Relaxed surfaces of In4Mo5Nb7O24 (P21/m)

Miller indices refer to the conventional cell with roughly a = 10.0 Å, b = 13.8 Å, c = 10.0 Å, beta = 120.0°. A slab's termination, or an adsorbate's site, needn't be the most stable one. Unless it was free, the lattice is the bulk crystal's, which may come from another functional.

A (010) slab (8 In, 10 Mo, 14 Nb and 48 O atoms), relaxed in r2SCAN with the first 28 atoms held:
80
Lattice="10.0147 0 0 5.0111 8.6688 0 0 0 28.6552" pbc="T T F"
O 0.839 1.397 12.084
O 5.856 1.388 12.082
O 8.383 2.837 12.08
O 3.375 2.858 12.082
O 5.89 4.313 12.082
O 10.903 4.319 12.08
O 8.344 5.732 12.08
O 3.365 5.761 12.079
O 5.848 7.181 12.08
O 10.885 7.178 12.083
O 8.383 8.643 12.082
O 13.416 8.62 12.08
In 0 0 14.328
In 5.007 0 14.328
In 2.506 4.334 14.328
In 7.513 4.334 14.328
O 1.61 0.049 16.576
O 6.643 0.026 16.573
O 4.141 1.491 16.573
O 9.177 1.488 16.575
O 6.682 2.937 16.576
O 11.661 2.908 16.576
O 4.123 4.35 16.575
O 9.136 4.356 16.573
O 6.642 5.832 16.575
O 11.65 5.811 16.573
O 9.169 7.281 16.574
O 14.187 7.272 16.571
In 2.513 4.286 7.763
In 10.019 8.655 7.767
O 5.839 1.36 9.615
O 3.364 2.877 9.619
O 10.936 4.319 9.617
O 3.349 5.734 9.623
O 10.873 7.197 9.62
O 8.416 8.645 9.615
O 0.851 1.42 9.656
O 8.389 2.827 9.655
O 5.872 4.313 9.656
O 8.353 5.75 9.659
O 5.85 7.173 9.654
O 13.4 8.619 9.659
Nb 6.711 2.838 10.841
Nb 9.211 4.294 10.84
Mo 4.208 7.187 10.848
Nb 6.689 8.63 10.841
Mo 4.197 1.412 10.867
Mo 9.211 1.395 10.852
Nb 1.702 2.847 10.878
Nb 4.223 4.314 10.874
Mo 6.685 5.751 10.852
Mo 11.726 5.759 10.865
Nb 9.194 7.174 10.876
Nb 11.739 8.613 10.874
Nb 8.32 0.042 17.779
Nb 3.3 0.054 17.813
Nb 5.826 1.483 17.815
Mo 10.826 1.491 17.786
Mo 3.301 2.907 17.802
Mo 8.337 2.919 17.789
Nb 5.8 4.376 17.779
Nb 10.815 4.357 17.813
Nb 8.322 5.843 17.779
Nb 13.318 5.809 17.815
Mo 5.815 7.274 17.79
Mo 10.828 7.255 17.802
O 1.583 0.049 19.037
O 6.664 0.025 18.998
O 4.136 1.5 19.003
O 9.186 1.473 19.031
O 11.653 2.892 18.998
O 6.698 2.965 19.037
O 4.144 4.348 18.996
O 9.104 4.356 19.04
O 6.654 5.812 19.034
O 11.644 5.82 19.001
O 9.161 7.263 18.997
O 14.204 7.301 19.043
In 9.981 0.01 20.896
In 7.488 4.368 20.887

A (010) slab (8 In, 10 Mo, 14 Nb and 48 O atoms), relaxed in r2SCAN with the first 28 atoms held:
80
Lattice="10.0147 0 0 5.0111 8.6688 0 0 0 26.4121" pbc="T T F"
Mo 4.198 1.411 10.859
Mo 9.212 1.394 10.859
Nb 6.708 2.834 10.859
Nb 1.706 2.856 10.859
Nb 4.215 4.313 10.859
Nb 9.216 4.294 10.859
Mo 6.688 5.748 10.859
Mo 11.726 5.758 10.859
Mo 4.205 7.185 10.859
Nb 9.198 7.182 10.859
Nb 6.696 8.629 10.859
Nb 11.729 8.614 10.859
O 0.839 1.397 12.084
O 5.856 1.388 12.082
O 8.383 2.837 12.08
O 3.375 2.858 12.082
O 5.89 4.313 12.082
O 10.903 4.319 12.08
O 8.344 5.732 12.08
O 3.365 5.761 12.079
O 5.848 7.181 12.08
O 10.885 7.178 12.083
O 8.383 8.643 12.082
O 13.416 8.62 12.08
In 0 0 14.328
In 5.007 0 14.328
In 2.506 4.334 14.328
In 7.513 4.334 14.328
In 2.512 4.293 7.808
In 7.535 4.308 7.812
In 5.034 8.665 7.799
In 10.019 8.657 7.813
O 0.831 1.379 9.585
O 5.852 1.368 9.589
O 3.362 2.886 9.587
O 8.371 2.859 9.59
O 5.908 4.31 9.588
O 10.923 4.318 9.59
O 3.36 5.746 9.6
O 8.335 5.715 9.591
O 5.833 7.203 9.598
O 10.872 7.201 9.589
O 8.397 8.64 9.588
O 13.433 8.615 9.598
O 1.617 0.026 16.497
O 4.153 1.465 16.505
O 9.182 1.467 16.496
O 6.694 2.919 16.51
O 11.675 2.897 16.498
O 4.127 4.328 16.508
O 9.139 4.337 16.504
O 6.653 5.809 16.508
O 11.659 5.796 16.506
O 9.19 7.259 16.51
O 14.192 7.255 16.5
O 11.65 8.668 16.509
Nb 3.29 0.041 17.745
Nb 8.346 0.025 17.744
Mo 10.83 1.468 17.719
Mo 3.308 2.884 17.725
Mo 8.353 2.899 17.726
Nb 10.814 4.33 17.743
Nb 5.812 4.358 17.749
Nb 13.329 5.793 17.748
Mo 10.838 7.236 17.729
Mo 5.817 7.259 17.725
Nb 5.842 1.475 17.752
Nb 8.32 5.823 17.751
O 1.616 0.029 18.909
O 4.14 1.48 18.916
O 9.185 1.486 18.909
O 6.698 2.912 18.913
O 11.674 2.88 18.907
O 4.131 4.321 18.912
O 9.146 4.327 18.915
O 6.643 5.824 18.914
O 11.647 5.813 18.913
O 14.195 7.246 18.916
O 9.195 7.252 18.913
O 11.655 8.659 18.913
